Relaxed structures: P4/mbm YB4(100) on P63/mmc Ru(0001)

2 cells of YB4(100) on 9 of Ru(0001), with [001] along [11-20]; the film is strained by +0.9% and −1.2% in the plane and +0.1% along its normal. The learned potential PET-MAD placed the film on the substrate, for up to three pairs of terminations. DFT then relaxed up to 6 Å on each side of the interface, with the rest of the substrate held and the rest of the film rigid, and the same atoms of each slab alone.

The interface (64 B, 54 Ru and 16 Y atoms), relaxed in r2SCAN+rVV10:
134
Lattice="8.0975 0 0 -4.0488 7.0126 0 0 0 40.32" pbc="T T F"
Ru 0.001 1.557 7.366
Ru 2.7 1.557 7.366
Ru 5.399 1.557 7.366
Ru -1.349 3.895 7.366
Ru 1.35 3.895 7.366
Ru 4.05 3.895 7.366
Ru -2.698 6.232 7.366
Ru 0.001 6.232 7.366
Ru 2.7 6.232 7.366
Ru 1.35 0.779 9.418
Ru 4.049 0.779 9.418
Ru 6.748 0.779 9.418
Ru 0 3.117 9.418
Ru 2.699 3.117 9.418
Ru 5.399 3.117 9.418
Ru -1.349 5.455 9.418
Ru 1.35 5.455 9.418
Ru 4.049 5.455 9.418
Ru -0.001 1.557 11.57
Ru 2.699 1.557 11.57
Ru 5.398 1.557 11.57
Ru -1.35 3.895 11.57
Ru 1.349 3.895 11.57
Ru 4.048 3.895 11.57
Ru -2.7 6.232 11.57
Ru -0.001 6.232 11.57
Ru 2.699 6.232 11.57
Ru 1.375 0.754 13.726
Ru 4.085 0.753 13.732
Ru 6.781 0.757 13.737
Ru 0.027 3.092 13.728
Ru 2.727 3.092 13.718
Ru 5.429 3.09 13.726
Ru -1.32 5.442 13.731
Ru 1.385 5.446 13.727
Ru 4.068 5.448 13.728
Ru 2.712 1.508 15.814
Ru -1.335 3.895 15.828
Ru 1.359 3.92 15.811
Ru 4.072 3.919 15.801
Ru -2.706 6.209 15.85
Ru 0.027 6.208 15.838
Ru 0.013 1.533 15.865
Ru 5.414 1.534 15.865
Ru 2.71 6.224 15.885
Ru 2.718 3.075 17.738
Ru 1.363 0.763 17.942
Ru 6.758 0.788 17.926
Ru 0.104 3.056 17.893
Ru 5.328 3.067 17.883
Ru -1.324 5.493 17.881
Ru 4.073 0.767 17.957
Ru 1.305 5.473 18.019
Ru 4.114 5.466 18.031
B 0.58 2.011 19.786
B 4.786 2.006 19.782
Y -1.367 3.93 20.123
Y 2.668 3.98 20.137
B 0.689 5.785 20.392
B 4.658 5.784 20.393
B 0.641 0.432 20.664
B 4.718 0.434 20.663
B 1.854 1.654 21.015
B 3.506 1.659 21.015
B -0.544 1.639 21.095
B 5.908 1.638 21.099
B 0.669 2.885 21.375
B 4.69 2.887 21.369
B 0.641 4.588 21.692
B 4.701 4.589 21.692
B 0.679 1.384 22.301
B 4.683 1.385 22.298
Y -1.37 6.491 22.351
Y 2.678 6.495 22.378
Y -1.365 2.916 23.388
Y 2.685 2.922 23.388
B 0.656 4.913 23.375
B 4.72 4.913 23.375
B 0.676 1.044 23.991
B 4.68 1.046 23.991
B -3.378 6.402 24.355
B 0.66 6.403 24.354
B -2.179 5.167 24.624
B -0.541 5.173 24.628
B 1.868 5.169 24.618
B 3.51 5.175 24.625
B 0.657 3.931 24.891
B 4.708 3.93 24.891
B 0.647 2.267 25.243
B 4.696 2.267 25.243
Y 2.685 0.383 25.914
Y 6.734 0.383 25.914
B 0.668 5.423 25.869
B 4.716 5.423 25.869
B 0.668 1.916 26.924
B 4.717 1.916 26.924
Y -1.365 3.893 26.879
Y 2.684 3.893 26.879
B 0.651 5.772 27.55
B 4.7 5.772 27.55
B 0.658 0.424 27.898
B 4.707 0.424 27.898
B -0.545 1.662 28.173
B 1.871 1.66 28.172
B 3.504 1.662 28.173
B 5.92 1.66 28.172
B 0.663 2.893 28.434
B 4.711 2.893 28.434
B 0.66 4.549 28.806
B 4.709 4.549 28.806
B 0.662 1.402 29.395
B 4.711 1.402 29.395
Y -1.365 6.421 29.471
Y 2.683 6.421 29.471
Y -1.362 2.998 30.47
Y 2.687 2.998 30.47
B 0.663 4.933 30.485
B 4.711 4.933 30.485
B 0.655 1.076 31.085
B 4.704 1.076 31.085
B -3.386 6.424 31.378
B 0.663 6.424 31.378
B -2.185 5.186 31.774
B -0.54 5.185 31.776
B 1.864 5.186 31.774
B 3.509 5.185 31.776
B 0.664 3.973 32.13
B 4.712 3.973 32.13
B 0.661 2.316 32.163
B 4.71 2.316 32.163
Y 2.682 0.364 32.932
Y 6.731 0.364 32.932
B 0.661 5.6 32.948
B 4.71 5.6 32.948

The strained slab of P4/mbm YB4(100) alone (64 B and 16 Y atoms), relaxed in r2SCAN+rVV10:
80
Lattice="8.0975 0 0 -4.0488 7.0126 0 0 0 26.88" pbc="T T F"
B 0.651 2.093 6.856
B 4.699 2.093 6.856
Y -1.351 3.79 6.896
Y 2.698 3.79 6.896
B 0.648 0.464 7.703
B 4.697 0.463 7.703
B 0.631 5.84 7.757
B 4.68 5.84 7.757
B -0.547 1.679 8.043
B 1.854 1.678 8.048
B 3.502 1.679 8.043
B 5.902 1.678 8.048
B 0.656 2.896 8.451
B 4.705 2.896 8.451
B 0.668 4.549 8.759
B 4.716 4.549 8.759
B 0.658 1.413 9.339
B 4.707 1.413 9.339
Y -1.382 6.487 9.374
Y 2.667 6.487 9.374
Y -1.363 2.914 10.386
Y 2.686 2.914 10.386
B 0.676 4.881 10.441
B 4.725 4.881 10.441
B 0.666 1.031 11.027
B 4.715 1.03 11.027
B -3.377 6.39 11.405
B 0.671 6.39 11.405
B -2.179 5.151 11.662
B -0.532 5.158 11.665
B 1.87 5.151 11.662
B 3.516 5.158 11.665
B 0.662 3.913 11.947
B 4.711 3.913 11.947
B 0.649 2.252 12.286
B 4.697 2.252 12.286
B 0.669 5.408 12.912
B 4.717 5.408 12.912
Y 2.686 0.367 12.957
Y 6.735 0.367 12.957
Y -1.364 3.878 13.922
Y 2.685 3.878 13.922
B 0.669 1.901 13.966
B 4.718 1.901 13.966
B 0.652 5.757 14.593
B 4.701 5.757 14.593
B 0.659 0.409 14.941
B 4.708 0.409 14.941
B -0.544 1.647 15.216
B 1.872 1.645 15.215
B 3.505 1.647 15.216
B 5.921 1.645 15.215
B 0.664 2.878 15.477
B 4.713 2.878 15.477
B 0.661 4.534 15.849
B 4.71 4.534 15.849
B 0.663 1.387 16.438
B 4.712 1.387 16.438
Y -1.364 6.406 16.514
Y 2.685 6.406 16.514
Y -1.361 2.982 17.513
Y 2.688 2.982 17.513
B 0.664 4.918 17.528
B 4.713 4.918 17.528
B 0.656 1.061 18.128
B 4.705 1.061 18.128
B -3.385 6.409 18.421
B 0.664 6.409 18.421
B -2.184 5.17 18.817
B -0.538 5.17 18.819
B 1.865 5.17 18.817
B 3.51 5.17 18.819
B 0.662 2.301 19.206
B 4.711 2.301 19.206
B 0.665 3.958 19.173
B 4.713 3.958 19.173
Y 2.683 0.349 19.975
Y 6.732 0.349 19.975
B 0.662 5.584 19.991
B 4.711 5.584 19.991
